Relaxed surfaces of BaBiO3 (P21/c)

Miller indices refer to the conventional cell with roughly a = 6.2 Å, b = 12.9 Å, c = 10.7 Å, beta = 125.3°. A slab's termination, or an adsorbate's site, needn't be the most stable one. Unless it was free, the lattice is the bulk crystal's, which may come from another functional.

A (100) slab (24 Ba, 24 Bi and 72 O atoms), relaxed in r2SCAN with the first 44 atoms held:
120
Lattice="10.6533 0 0 0 12.8846 0 0 0 30.4182" pbc="T T F"
O 8.307 8.092 12.348
O 2.98 11.235 12.348
O 7.673 1.649 12.985
O 2.346 4.793 12.985
Ba 2.297 1.855 13.223
Ba 7.624 4.587 13.223
Bi 10.234 8.017 13.232
Bi 4.907 11.31 13.232
O 5.174 3.221 13.262
O 10.501 3.221 13.262
O 4.667 0.443 13.813
O 9.994 5.999 13.813
O 4.389 7.054 14.196
O 9.716 12.273 14.196
O 1.427 8.209 14.264
O 6.754 11.118 14.264
Bi 9.235 1.511 14.643
Bi 3.909 4.931 14.643
Ba 6.649 8.436 14.625
Ba 1.323 10.891 14.625
O 9.4 9.224 14.768
O 4.074 10.103 14.768
O 2.972 2.782 15.651
O 8.299 3.66 15.651
Ba 5.723 1.994 15.793
Ba 0.396 4.449 15.793
Bi 3.137 7.954 15.775
Bi 8.464 11.373 15.775
O 7.983 0.612 16.222
O 0.292 1.766 16.155
O 5.619 4.676 16.155
O 2.657 5.831 16.222
O 7.705 6.885 16.606
O 2.379 12.442 16.606
Bi 2.139 1.575 17.186
Bi 7.465 4.868 17.186
Ba 10.076 8.297 17.195
O 1.872 9.664 17.157
O 7.198 9.663 17.157
Ba 4.749 11.029 17.195
O 4.699 8.092 17.433
O 10.026 11.235 17.433
O 4.065 1.649 18.071
O 9.392 4.793 18.071
Ba 5.977 2.159 8.049
Ba 0.65 4.283 8.049
Bi 3.21 7.959 8.332
Bi 8.537 11.368 8.332
O 3.468 2.861 8.44
O 8.795 3.581 8.44
O 1.567 6.735 8.402
O 6.893 12.592 8.402
O 0.672 1.771 8.496
O 5.998 4.672 8.496
O 8.249 6.813 9.287
O 2.922 12.514 9.287
O 2.358 9.479 9.52
O 7.684 9.848 9.52
Bi 2.343 1.629 9.604
Bi 7.669 4.813 9.604
Ba 10.436 8.283 9.594
Ba 5.109 11.044 9.594
O 4.284 7.296 9.96
O 9.61 12.031 9.96
Ba 9.462 1.802 10.487
O 6.687 2.713 10.514
O 1.36 3.729 10.514
Ba 4.136 4.64 10.487
Bi 6.85 7.833 10.631
Bi 1.524 11.494 10.631
O 3.868 1.907 11.108
O 9.195 4.535 11.108
O 1.209 0.715 11.194
O 6.535 5.728 11.194
O 0.622 6.863 11.55
O 5.949 12.464 11.55
O 0.177 9.614 12.025
O 5.503 9.713 12.025
Bi 5.778 1.605 12.09
Bi 0.452 4.837 12.09
Ba 3.065 8.328 12.088
Ba 8.392 10.999 12.088
Ba 9.307 1.886 18.33
Ba 3.981 4.557 18.33
Bi 6.594 8.047 18.328
Bi 1.267 11.28 18.328
O 1.542 3.171 18.393
O 6.869 3.271 18.393
O 1.097 0.42 18.869
O 6.424 6.022 18.869
O 0.511 7.157 19.224
O 5.837 12.17 19.224
O 8.504 8.35 19.311
O 3.178 10.977 19.311
Bi 5.522 1.391 19.787
Bi 0.195 5.052 19.787
Ba 2.91 8.245 19.931
O 5.685 9.155 19.905
O 0.359 10.172 19.905
Ba 8.237 11.082 19.931
O 8.089 0.853 20.458
O 2.762 5.589 20.458
Ba 1.937 1.841 20.824
Ba 7.263 4.601 20.824
Bi 10.03 8.072 20.814
Bi 4.703 11.255 20.814
O 10.015 3.037 20.899
O 4.688 3.406 20.899
O 4.124 0.37 21.132
O 9.45 6.072 21.132
O 1.047 8.213 21.922
O 6.374 11.114 21.922
O 0.153 0.293 22.016
O 5.479 6.15 22.016
O 8.904 9.304 21.978
O 3.578 10.023 21.978
Bi 9.162 1.517 22.086
Bi 3.835 4.925 22.086
Ba 6.396 8.602 22.369
Ba 1.069 10.725 22.369

A (011) slab (16 Ba, 16 Bi and 48 O atoms), relaxed in r2SCAN with the first 32 atoms held:
80
Lattice="6.235 0 0 0.071 15.5407 0 0 0 30.1574" pbc="T T F"
O 4.516 14.966 12.562
O 4.943 7.33 12.761
Ba 0.832 2.89 13.039
Ba 2.278 10.536 13.103
Bi 0.72 6.525 13.175
O 5.829 10.496 13.203
Bi 2.504 14.281 13.154
O 4.25 2.623 13.26
O 2.579 4.977 13.938
O 3.867 12.398 14.205
O 0.645 12.993 14.303
O 5.592 4.844 14.527
Bi 3.857 3.726 15.029
O 1.168 7.659 15.104
Bi 5.602 11.513 15.053
Ba 5.431 15.23 15.177
O 2.747 15.338 15.178
Ba 3.985 7.354 15.268
O 1.837 2.726 15.57
O 1.387 10.637 15.777
O 4.99 9.762 16.065
O 4.469 2.132 16.273
Ba 2.392 13.044 16.575
O 3.63 5.061 16.665
Ba 0.946 5.169 16.666
O 5.209 12.74 16.739
Bi 2.449 1.132 16.814
Bi 0.775 8.886 16.789
O 0.714 0.014 17.316
O 5.732 7.406 17.54
O 2.51 8.001 17.638
O 3.798 15.422 17.905
O 2.394 10.3 8.239
O 1.209 2.505 8.3
Ba 3.911 2.777 8.299
Ba 5.368 10.669 8.293
O 5.361 4.652 9.027
O 0.704 12.994 8.956
O 2.44 5.347 9.114
O 4.062 12.569 9.192
Ba 2.378 8.084 9.529
Ba 0.975 0.208 9.573
O 3.598 0.509 9.642
Bi 0.956 4.067 9.621
Bi 2.228 11.839 9.606
O 5.283 8.177 9.69
O 0.625 10.524 10.532
O 5.63 2.155 10.81
O 2.614 2.981 10.823
O 3.871 10.199 11.054
Ba 4.096 5.09 11.372
Bi 3.85 1.328 11.498
O 0.605 4.986 11.508
Bi 5.57 9.077 11.492
O 2.206 12.748 11.527
Ba 5.367 12.678 11.492
O 1.284 8.197 11.936
O 1.899 0.552 12.113
O 2.068 2.215 18.685
Ba 3.997 9.839 18.704
O 0.568 9.89 18.721
Ba 5.527 1.876 18.756
Bi 3.831 5.92 18.774
Bi 5.633 13.681 18.764
O 1.36 12.905 19.044
O 1.868 5.247 19.249
O 4.445 4.053 19.547
O 4.973 11.984 19.82
Ba 0.732 7.473 20.078
Ba 2.334 15.21 20.142
Bi 2.584 3.324 20.431
Bi 0.617 11.107 20.461
O 4.249 6.952 20.847
O 5.916 14.783 20.84
O 2.45 9.309 20.899
O 3.949 1.524 20.971
O 0.79 1.782 21.148
O 5.497 9.494 21.168
Bi 5.532 0.815 22.13
Bi 3.914 8.545 22.101

A (010) slab (8 Ba, 8 Bi and 24 O atoms), relaxed in r2SCAN:
40
Lattice="6.235 0 0 0.071 8.689 0 0 0 28.6852" pbc="T T F"
O 5.878 4.458 8.768
O 5.95 8.63 8.913
O 3.76 2.052 9.089
Ba 0.912 2.217 9.132
O 3.582 6.725 9.17
Bi 3.949 4.401 9.292
Bi 3.996 0.029 9.612
Ba 0.981 6.484 9.727
O 2.053 0.176 10.403
O 1.08 3.891 11.215
O 4.173 4.449 11.409
O 4.609 8.627 11.638
O 1.946 6.399 12.598
Bi 2.509 0.035 12.663
Bi 2.385 4.311 12.722
Ba 5.456 2.302 12.923
Ba 5.453 6.419 13.044
O 2.807 2.22 13.051
O 0.776 4.069 14.209
O 3.757 4.658 14.275
O 0.604 0.313 14.41
O 3.929 8.414 14.476
Ba 2.3 2.074 15.641
O 5.96 6.565 15.634
Ba 2.374 6.647 15.762
Bi 5.662 4.379 16.022
Bi 5.538 8.656 15.963
O 5.028 2.054 16.087
O 1.456 4.282 17.047
O 1.02 0.105 17.276
O 4.233 8.236 17.471
O 5.205 4.52 18.283
Ba 4.063 2.14 18.958
Bi 0.914 4.374 19.073
Bi 0.796 0.057 19.393
O 0.429 2.38 19.515
O 0.678 6.397 19.596
Ba 4.065 6.561 19.554
O 2.797 4.286 19.772
O 2.725 0.113 19.917

A (23-2) slab (40 Ba, 40 Bi and 120 O atoms), relaxed in r2SCAN with the first 76 atoms held:
200
Lattice="8.6893 0 0 -0.1528 31.8419 0 0 0 28.2807" pbc="T T F"
O 6.411 10.559 12.214
Ba 2.151 2.247 12.31
Ba 6.558 2.405 12.328
O 4.235 3.938 12.333
O 2.038 18.623 12.27
O 0.136 4.082 12.422
Ba 2.117 26.088 12.367
Bi -0.007 10.633 12.545
Bi 4.31 10.571 12.524
O 4.105 15.941 12.541
Ba 6.399 26.154 12.512
Bi -0.042 18.443 12.646
O 4.595 0.44 12.711
O 0.174 16.361 12.711
O 6.547 18.144 12.731
Bi 4.275 18.483 12.698
O 0.112 23.786 12.701
O 2.23 10.269 12.812
O 6.408 14.248 12.946
O 2.092 6.373 13.027
O 8.465 8.156 13.047
O 4.044 24.078 13.047
O 8.526 0.731 13.057
Bi 4.363 6.034 13.059
Bi -0.009 6.074 13.112
O 4.533 8.576 13.217
Bi -0.044 13.884 13.212
Bi 4.328 13.946 13.234
Ba 2.087 30.205 13.246
O 8.502 20.435 13.336
O 4.403 20.579 13.425
Ba 2.08 22.112 13.43
Ba 6.487 22.27 13.447
Ba 6.368 30.271 13.391
O 6.6 5.894 13.488
O 2.227 13.958 13.544
O 0.033 26.634 13.967
O 4.132 26.762 14.077
O 4.455 11.845 14.204
O 8.555 11.973 14.313
O 6.36 24.649 14.737
O 2.14 0.871 14.792
Ba 2.1 16.337 14.833
Ba 2.219 8.336 14.89
Ba 6.508 16.495 14.851
O 4.185 18.028 14.856
O 0.085 18.172 14.945
Ba 6.501 8.402 15.034
Bi 4.259 24.66 15.047
Bi -0.058 24.723 15.068
O 4.054 30.031 15.064
Bi 0.06 0.691 15.168
Bi 4.377 0.731 15.221
O 0.214 6.034 15.224
O 4.544 14.529 15.234
O 0.123 30.451 15.234
O 6.649 0.392 15.253
O 2.179 24.359 15.335
O 6.357 28.338 15.469
O 4.145 6.325 15.57
O 8.476 14.821 15.58
Bi 4.312 20.124 15.582
Bi -0.06 20.164 15.635
O 2.041 20.463 15.55
O 8.414 22.246 15.57
O 4.482 22.665 15.74
Bi -0.095 27.974 15.735
Ba 2.188 12.453 15.769
Bi 4.277 28.036 15.757
O 8.604 2.682 15.859
O 4.505 2.827 15.947
Ba 6.47 12.519 15.914
Ba 2.182 4.359 15.953
Ba 6.589 4.518 15.97
O 6.549 19.983 16.011
O 2.177 28.048 16.067
O 4.257 27.427 8.14
O 8.658 3.723 8.225
Bi -0.043 9.782 8.259
Bi 4.323 9.801 8.323
O 8.619 11.797 8.32
Bi 4.301 17.74 8.35
O 6.476 18.171 8.307
O 0.042 0.283 8.418
Ba 1.93 1.927 8.402
Ba 6.737 1.889 8.431
O 2.15 9.548 8.386
O 4.358 11.803 8.357
Bi 8.578 17.657 8.498
O 6.474 9.542 8.648
O 2.061 18.021 8.615
O 4.358 23.967 8.627
Ba 2.323 25.655 8.566
O -0.111 24.296 8.658
Ba 6.277 25.714 8.656
O 4.225 30.492 8.989
O 4.343 15.949 9.309
O 8.544 15.835 9.383
Ba 2.115 12.114 9.674
O 4.261 1.841 9.764
Ba 6.518 12.165 9.84
Bi 4.256 28.548 9.824
Ba 6.425 20.46 9.903
O 2.109 4.069 10.124
Ba 2.116 20.289 10.063
O 6.593 3.948 10.232
Bi 0.006 4.275 10.191
Bi 4.325 4.363 10.198
O 4.388 18.816 10.168
O 2.291 27.91 10.304
O 6.25 27.963 10.254
Bi -0.115 28.233 10.281
O 0.099 9.738 10.395
O 0.087 2.054 10.534
O 4.124 9.789 10.508
O 8.419 18.655 10.472
O -0.036 21.716 10.456
Bi 8.53 31.742 10.465
O 6.481 0.268 10.586
Bi -0.05 23.74 10.604
Ba 2.152 16.17 10.722
Bi 4.283 23.76 10.665
O 2.115 23.956 10.68
O 4.338 25.814 10.738
Bi 4.243 31.748 10.679
O 8.591 6.288 10.77
Ba 2.094 8.02 10.842
O 8.545 26.185 10.751
O 2.292 0.005 10.888
O 4.42 6.412 10.918
Ba 6.536 8.131 10.93
Ba 6.393 16.181 10.854
O 4.234 21.767 10.893
O 6.464 23.824 10.977
O 0.111 12.562 11.502
O 4.167 12.611 11.559
O 4.297 29.701 11.614
O -0.129 29.019 12.145
O 0.027 9.588 16.135
O 4.29 8.906 16.667
O 4.42 25.996 16.721
O 8.476 26.044 16.779
O 2.123 14.783 17.304
O 4.32 0.353 17.362
O 6.448 6.76 17.392
O 4.353 16.839 17.388
Ba 2.195 22.426 17.426
Ba 2.052 30.476 17.35
Ba 6.494 30.587 17.439
O 0.149 0.477 17.51
O 0.043 12.422 17.53
O 4.249 12.793 17.543
Bi 4.345 6.859 17.602
O 6.472 14.651 17.601
Bi 4.304 14.847 17.616
Ba 6.436 22.437 17.559
O 8.653 4.711 17.747
O 2.259 6.497 17.695
Bi -0.052 14.867 17.677
Bi 0.057 6.865 17.815
O -0.066 16.891 17.825
O 0.168 19.952 17.808
O 4.464 28.817 17.773
O 8.488 28.869 17.886
O 2.147 2.817 18.049
Bi 0.014 10.374 18
O 2.338 10.644 18.026
O 6.296 10.697 17.977
Bi 4.415 2.402 18.083
Bi 0.044 2.49 18.09
O 4.2 19.791 18.113
O 6.631 2.696 18.157
Ba 6.471 18.318 18.218
Ba 2.163 18.147 18.377
Ba 2.07 26.442 18.441
O 4.479 4.923 18.516
Bi 4.332 10.059 18.457
Ba 6.472 26.493 18.607
O 0.043 22.772 18.898
O 4.244 22.657 18.971
O 4.363 8.115 19.292
Ba 2.311 12.892 19.625
O 0.009 14.311 19.623
O 2.114 29.065 19.632
Ba 6.264 12.952 19.715
O 4.23 14.64 19.654
O 6.526 20.586 19.666
Ba 2.003 4.876 19.85
Bi 0.01 20.95 19.782
Ba 6.81 4.838 19.879
O 0.009 6.482 19.862
Bi 4.286 20.866 19.931
O 4.23 26.803 19.923
O 6.437 29.059 19.894
O 2.111 20.436 19.974
O -0.031 26.81 19.96
Bi -0.059 28.825 20.022
Bi 4.264 28.806 19.958
O 0.082 3.042 20.056
O 4.33 11.18 20.14

A (23-2) slab (40 Ba, 40 Bi and 120 O atoms), relaxed in r2SCAN with the first 76 atoms held:
200
Lattice="8.6893 0 0 -0.1528 31.8419 0 0 0 28.2807" pbc="T T F"
O 6.411 10.559 12.214
Ba 2.151 2.247 12.31
Ba 6.558 2.405 12.328
O 4.235 3.938 12.333
O 2.038 18.623 12.27
O 0.136 4.082 12.422
Ba 2.117 26.088 12.367
Bi -0.007 10.633 12.545
Bi 4.31 10.571 12.524
O 4.105 15.941 12.541
Ba 6.399 26.154 12.512
Bi -0.042 18.443 12.646
O 4.595 0.44 12.711
O 0.174 16.361 12.711
O 6.547 18.144 12.731
Bi 4.275 18.483 12.698
O 0.112 23.786 12.701
O 2.23 10.269 12.812
O 6.408 14.248 12.946
O 2.092 6.373 13.027
O 8.465 8.156 13.047
O 4.044 24.078 13.047
O 8.526 0.731 13.057
Bi 4.363 6.034 13.059
Bi -0.009 6.074 13.112
O 4.533 8.576 13.217
Bi -0.044 13.884 13.212
Bi 4.328 13.946 13.234
Ba 2.087 30.205 13.246
O 8.502 20.435 13.336
O 4.403 20.579 13.425
Ba 2.08 22.112 13.43
Ba 6.487 22.27 13.447
Ba 6.368 30.271 13.391
O 6.6 5.894 13.488
O 2.227 13.958 13.544
O 0.033 26.634 13.967
O 4.132 26.762 14.077
O 4.455 11.845 14.204
O 8.555 11.973 14.313
O 6.36 24.649 14.737
O 2.14 0.871 14.792
Ba 2.1 16.337 14.833
Ba 2.219 8.336 14.89
Ba 6.508 16.495 14.851
O 4.185 18.028 14.856
O 0.085 18.172 14.945
Ba 6.501 8.402 15.034
Bi 4.259 24.66 15.047
Bi -0.058 24.723 15.068
O 4.054 30.031 15.064
Bi 0.06 0.691 15.168
Bi 4.377 0.731 15.221
O 0.214 6.034 15.224
O 4.544 14.529 15.234
O 0.123 30.451 15.234
O 6.649 0.392 15.253
O 2.179 24.359 15.335
O 6.357 28.338 15.469
O 4.145 6.325 15.57
O 8.476 14.821 15.58
Bi 4.312 20.124 15.582
Bi -0.06 20.164 15.635
O 2.041 20.463 15.55
O 8.414 22.246 15.57
O 4.482 22.665 15.74
Bi -0.095 27.974 15.735
Ba 2.188 12.453 15.769
Bi 4.277 28.036 15.757
O 8.604 2.682 15.859
O 4.505 2.827 15.947
Ba 6.47 12.519 15.914
Ba 2.182 4.359 15.953
Ba 6.589 4.518 15.97
O 6.549 19.983 16.011
O 2.177 28.048 16.067
Bi -0.079 16.627 7.803
Bi 4.587 17.315 8.101
O 4.259 27.429 8.143
O 8.658 3.72 8.224
O 2.127 9.434 8.283
Bi -0.026 9.897 8.33
O 0.041 0.282 8.423
Ba 1.931 1.921 8.407
Ba 6.738 1.884 8.431
Bi 4.233 9.958 8.414
O -0.009 11.908 8.392
O 1.506 17.794 8.401
O 4.19 11.957 8.503
O 6.746 17.588 8.45
O 6.432 9.696 8.55
O 4.344 23.943 8.599
Ba 2.323 25.641 8.602
O -0.103 24.299 8.674
Ba 6.269 25.688 8.685
O 4.228 30.508 8.982
O 4.381 15.671 9.277
O 0.068 15.289 9.385
Ba 2.005 12.875 9.556
O 4.285 18.598 9.699
O 4.264 1.853 9.773
Ba 1.946 20.032 9.804
Bi 4.257 28.56 9.817
Ba 6.48 12.312 9.911
Ba 6.486 20.144 9.921
O 2.109 4.07 10.124
O 6.592 3.951 10.231
Bi 0.006 4.271 10.191
Bi 4.323 4.356 10.195
O 2.308 27.923 10.326
O 6.235 27.96 10.275
Bi -0.122 28.245 10.286
O 0.038 9.684 10.413
O -0.075 21.646 10.371
O 0.086 2.058 10.536
O 4.182 9.699 10.526
Bi 8.53 31.74 10.471
O 6.482 0.274 10.589
O 8.427 18.584 10.63
Bi -0.055 23.662 10.595
Bi 4.281 23.669 10.628
Ba 2.141 16.429 10.652
O 2.106 23.91 10.698
O 4.321 25.736 10.722
Bi 4.244 31.751 10.679
O 8.587 6.287 10.772
Ba 6.57 16.201 10.843
O 4.254 21.667 10.824
O 8.554 26.221 10.757
O 2.292 0.016 10.883
O 4.415 6.408 10.923
Ba 2.086 8.016 10.851
Ba 6.52 8.136 10.902
O 6.473 23.833 10.978
O 0.103 12.54 11.503
O 4.162 12.589 11.561
O 4.3 29.723 11.609
O -0.133 29.053 12.15
O 0.032 9.554 16.13
O 4.287 8.884 16.671
O 4.425 26.017 16.719
O 8.484 26.067 16.778
O 2.114 14.774 17.303
O 4.325 0.356 17.358
O 6.449 6.749 17.398
Ba 2.017 22.405 17.437
Ba 2.067 30.471 17.379
Ba 6.501 30.591 17.43
O 0.153 0.478 17.509
O 0.033 12.386 17.524
O 4.333 16.94 17.456
Bi 4.344 6.856 17.602
O 4.266 12.871 17.558
O 6.481 14.697 17.583
Ba 6.447 22.178 17.629
O 8.654 4.707 17.744
O 2.259 6.491 17.692
Bi -0.047 14.945 17.686
Bi 4.306 14.937 17.653
O 0.16 20.023 17.651
Bi 0.058 6.867 17.809
O 4.405 28.908 17.755
O -0.027 16.961 17.91
O -0.14 28.923 17.868
O 2.148 2.814 18.05
Bi 0.02 10.362 17.995
O 2.353 10.647 18.005
O 6.279 10.684 17.955
Bi 4.417 2.409 18.086
Bi 0.045 2.494 18.09
O 6.631 2.695 18.157
Ba 2.101 18.463 18.36
Ba 2.107 26.295 18.37
O 4.476 4.912 18.508
Bi 4.331 10.047 18.464
Ba 6.642 18.575 18.477
O 4.303 20.009 18.582
Ba 6.582 25.731 18.724
O 8.519 23.318 18.895
O 4.206 22.936 19.004
O 4.36 8.098 19.299
Ba 2.318 12.919 19.596
O 0.001 14.308 19.606
Ba 6.264 12.966 19.679
O 4.244 14.663 19.682
O 2.155 28.911 19.73
O 1.841 21.019 19.831
O 4.397 26.65 19.778
Ba 6.81 4.844 19.874
Ba 2.002 4.881 19.85
O 0.01 6.483 19.858
O 7.081 20.813 19.88
O -0.093 26.699 19.888
Bi 4.354 28.649 19.867
Bi -0.076 28.71 19.951
O 6.46 29.173 19.997
O 0.083 3.045 20.057
O 4.328 11.178 20.137
Bi 4 21.292 20.18
Bi -0.023 21.98 20.478

A (14-1) slab (32 Ba, 32 Bi and 96 O atoms), relaxed in r2SCAN with the first 56 atoms held:
160
Lattice="8.6893 0 0 -0.2037 28.0709 0 0 0 27.3978" pbc="T T F"
O 0.01 24.226 11.563
O 1.987 14.269 11.72
O 6.496 13.633 11.916
Bi -0.093 13.938 11.974
Bi 4.224 13.95 12.039
O 3.942 24.331 12.003
Ba 2.137 7.184 12.073
Ba 6.419 7.178 12.232
Ba 2.015 26.433 12.299
O 4.493 9.279 12.528
Bi 4.21 19.66 12.492
Ba 6.297 26.426 12.458
Bi 8.527 19.672 12.557
O 1.939 19.977 12.615
O 6.447 19.342 12.811
O 8.425 9.384 12.968
Ba 2.049 11.074 12.982
Ba 6.457 11.207 13.069
O 6.408 4.517 13.219
O 4.455 1.804 13.263
Bi 4.328 4.118 13.341
Bi 8.645 4.072 13.294
O 8.555 1.87 13.419
O 8.312 21.561 13.434
O 8.451 15.407 13.486
O 2.227 3.989 13.624
O 4.105 6.212 13.619
O 4.352 15.497 13.63
O 4.134 12.574 13.763
O 4.38 21.859 13.774
O 6.258 24.082 13.769
O 0.034 12.664 13.906
O 0.174 6.51 13.959
O -0.069 26.201 13.974
Bi -0.16 23.999 14.099
Bi 4.157 23.953 14.052
O 4.03 26.266 14.13
O 2.077 23.554 14.174
Ba 2.029 16.864 14.323
Ba 6.436 16.997 14.41
O 0.061 18.687 14.425
O 2.038 8.729 14.581
O 6.547 8.094 14.778
Bi -0.042 8.399 14.836
Ba 2.188 1.645 14.935
Bi 4.275 8.411 14.901
O 3.993 18.792 14.865
Ba 6.47 1.638 15.094
Ba 2.066 20.893 15.161
Ba 6.348 20.887 15.32
O 4.544 3.74 15.39
Bi 4.261 14.121 15.353
Bi 8.578 14.133 15.419
O 1.99 14.438 15.477
O 6.498 13.802 15.673
O 8.476 3.845 15.83
O 8.385 26.427 8.028
O 4.256 26.706 7.956
Bi 3.957 7.047 8.206
Bi 0.077 7.291 8.368
O 0.331 9.31 8.361
O 0.325 17.538 8.449
O 4.608 5.165 8.465
Ba 1.972 27.955 8.469
O 4.166 10.527 8.628
Ba 6.352 28.045 8.551
O 1.984 6.472 8.797
O 3.723 14.079 8.846
O 0.244 1.833 8.962
O 6.678 19.298 8.962
O 4.191 1.829 9.124
Bi 4.178 19.716 9.133
O 1.971 20.131 9.073
Ba 2.184 12.126 9.164
Ba 6.017 12.667 9.337
O 4.715 15.058 9.298
Bi 0.041 19.341 9.306
Ba 2.311 3.767 9.419
Bi 4.183 25.374 9.505
Ba 6.369 3.861 9.774
Ba 2.108 16.19 9.781
Bi 8.484 25.44 9.799
O 1.925 25.523 9.768
Ba 6.609 16.72 9.867
O 6.409 25.039 9.998
O 4.486 7.628 10.145
O 8.399 14.878 10.132
O 8.335 7.328 10.391
Bi 4.315 9.779 10.51
O 6.407 10.201 10.547
O 4.1 18.204 10.549
Bi 8.572 9.714 10.578
O 8.425 20.904 10.715
O 4.341 21.057 10.736
O 2.188 9.593 10.799
O 4.311 27.181 10.785
O 8.332 27.2 10.845
O 6.446 1.399 10.901
O 0.166 11.991 11.029
Bi 0.053 1.467 11.105
O 0.115 3.801 11.136
O 4.042 11.88 11.07
O 0.053 18.152 11.126
Bi 4.337 1.352 11.16
O 2.264 0.988 11.253
O 4.205 3.698 11.263
Ba 1.991 22.407 11.336
Ba 6.402 22.608 11.464
Ba 2.138 5.557 15.942
Ba 6.46 5.765 16.118
O 4.277 24.301 16.11
O 8.482 9.95 16.237
O 4.427 16.143 16.229
Bi 4.138 26.764 16.228
O 6.226 27.042 16.163
O 8.39 24.269 16.258
Bi 8.443 26.624 16.288
O 8.314 16.095 16.359
O 0.134 0.869 16.546
O 4.182 7.049 16.501
O 4.39 9.851 16.491
O 2.026 26.715 16.452
O 4.194 0.886 16.59
O 6.295 18.456 16.597
O 0.085 7.191 16.674
O 2.079 17.864 16.846
Bi 4.178 18.238 16.901
Bi -0.134 18.388 16.879
O 0.086 20.758 16.875
O 0.129 13.409 17.341
O 3.992 20.363 17.289
O 2.087 2.962 17.393
O 4.138 13.586 17.432
O 6.555 2.517 17.617
Bi -0.003 2.652 17.574
Ba 6.394 11.497 17.593
Ba 2.154 11.395 17.727
Ba 2.129 24.283 17.657
Bi 4.315 2.736 17.87
Ba 2.183 15.417 17.93
Ba 6.178 24.358 17.931
Ba 6.189 15.51 18.001
Bi 8.6 8.806 18.091
O 6.619 8.272 18.33
O 4.238 26.215 18.252
O 1.96 8.744 18.368
Bi 4.317 8.69 18.374
O 8.275 26.248 18.424
O 6.5 21.669 18.509
O 4.359 17.31 18.701
Ba 2.13 0.097 18.827
Ba 6.522 0.152 18.935
O 8.502 10.665 18.901
Bi 8.459 20.984 18.909
O 3.842 22.871 18.918
O 4.355 10.673 18.983
O 8.255 18.979 19.056
Bi 4.575 21.032 19.191
O 4.248 1.386 19.41
O 0.08 1.675 19.355

A (13-1) slab (24 Ba, 24 Bi and 72 O atoms), relaxed in r2SCAN with the first 48 atoms held:
120
Lattice="8.6893 0 0 -0.1528 22.7127 0 0 0 26.6816" pbc="T T F"
O 2.038 8.771 11.35
Bi 4.261 14.217 11.437
Bi 8.578 14.237 11.5
O 1.99 14.547 11.519
O 6.547 8.166 11.625
Bi -0.042 8.476 11.645
Bi 4.275 8.496 11.708
O 6.498 13.941 11.794
O 8.363 16.222 12.132
O 6.309 18.765 12.147
O -0.018 20.893 12.083
O 4.081 20.977 12.23
O 4.431 16.56 12.432
Bi 4.208 18.672 12.444
Bi -0.109 18.724 12.485
Ba 2.188 1.788 12.594
O 2.128 18.292 12.615
Ba 6.47 1.801 12.752
O 4.544 3.924 12.781
Ba 2.1 5.761 13.006
O 8.502 10.124 12.96
Ba 6.508 5.905 13.075
O 4.403 10.23 13.091
O 8.476 4.083 13.204
O 0.112 13.495 13.477
O 4.185 7.348 13.591
Ba 2.08 11.674 13.607
O 0.085 7.455 13.722
Ba 6.487 11.817 13.676
O 4.044 13.655 13.901
Ba 2.117 15.777 13.929
Ba 6.399 15.791 14.088
O 6.306 21.999 14.067
O 4.156 1.018 14.249
Bi -0.146 21.567 14.197
Bi 4.226 21.619 14.238
O 0.225 1.357 14.55
O 4.353 19.314 14.452
O 2.126 21.526 14.534
O 8.453 19.398 14.598
O 2.089 3.637 14.887
Bi -0.06 9.102 15.037
Bi 4.312 9.082 14.974
O 2.041 9.412 15.056
O 6.598 3.031 15.162
Bi 0.009 3.341 15.182
Bi 4.326 3.361 15.245
O 6.549 8.807 15.331
Bi 8.544 19.467 8.127
Bi 4.227 19.48 8.169
O 2.057 19.118 8.297
O 6.362 19.109 8.609
O -0.001 4.899 8.805
O 4.318 4.888 8.763
Bi 4.537 0.888 8.877
O -0.136 21.443 8.924
Bi 0.164 0.892 8.954
O 4.21 21.456 8.967
Ba 2.135 6.373 9.149
Ba 6.509 6.626 9.275
O 6.522 0.631 9.469
O 8.467 15.07 9.626
O 8.43 9.268 9.739
O 4.347 15.215 9.693
O 2.082 0.632 9.804
O 4.482 9.357 9.851
Ba 2.048 11.031 9.869
Ba 1.961 16.758 9.926
Ba 6.504 11.225 10.077
Ba 6.472 16.836 10.082
O -0.008 18.676 10.078
O 4.016 18.739 10.243
Ba 2.039 20.839 10.489
Ba 6.409 20.945 10.59
O 4.417 2.004 10.726
Bi 4.361 4.112 10.664
Bi 8.63 4.117 10.712
O 6.502 4.493 10.838
O 0.06 12.236 10.845
O 8.565 2.011 10.851
O 2.165 4.23 10.918
O 4.123 12.229 10.893
O 4.153 6.507 11.008
O 0.133 6.452 11.099
O 8.455 11.126 15.583
O 4.435 11.071 15.673
O 4.464 5.349 15.788
O 8.527 5.342 15.836
O 2.085 13.086 15.844
O 6.422 13.348 15.763
O 0.022 15.568 15.83
Bi -0.043 13.462 15.97
Bi 4.226 13.466 16.017
O 4.171 15.574 15.956
Ba 2.025 19.346 16.092
Ba 6.396 19.452 16.193
O 4.418 21.552 16.439
Ba 2.116 0.742 16.6
Ba 2.084 6.354 16.605
O 8.442 21.615 16.604
Ba 6.627 0.82 16.755
Ba 6.54 6.547 16.813
O 4.105 8.221 16.83
O 0.157 8.31 16.942
O 6.506 16.946 16.878
O 4.241 2.363 16.989
O 0.12 2.508 17.056
O 2.065 16.948 17.213
Ba 2.079 10.952 17.407
Ba 6.452 11.205 17.532
Bi 8.423 16.687 17.728
O 4.224 18.835 17.715
Bi 4.05 16.69 17.805
O -0.119 18.848 17.758
O 4.269 12.69 17.918
O 8.588 12.679 17.877
O 2.073 21.182 18.073
O 6.378 21.173 18.385
Bi 4.208 20.811 18.513
Bi -0.109 20.824 18.555
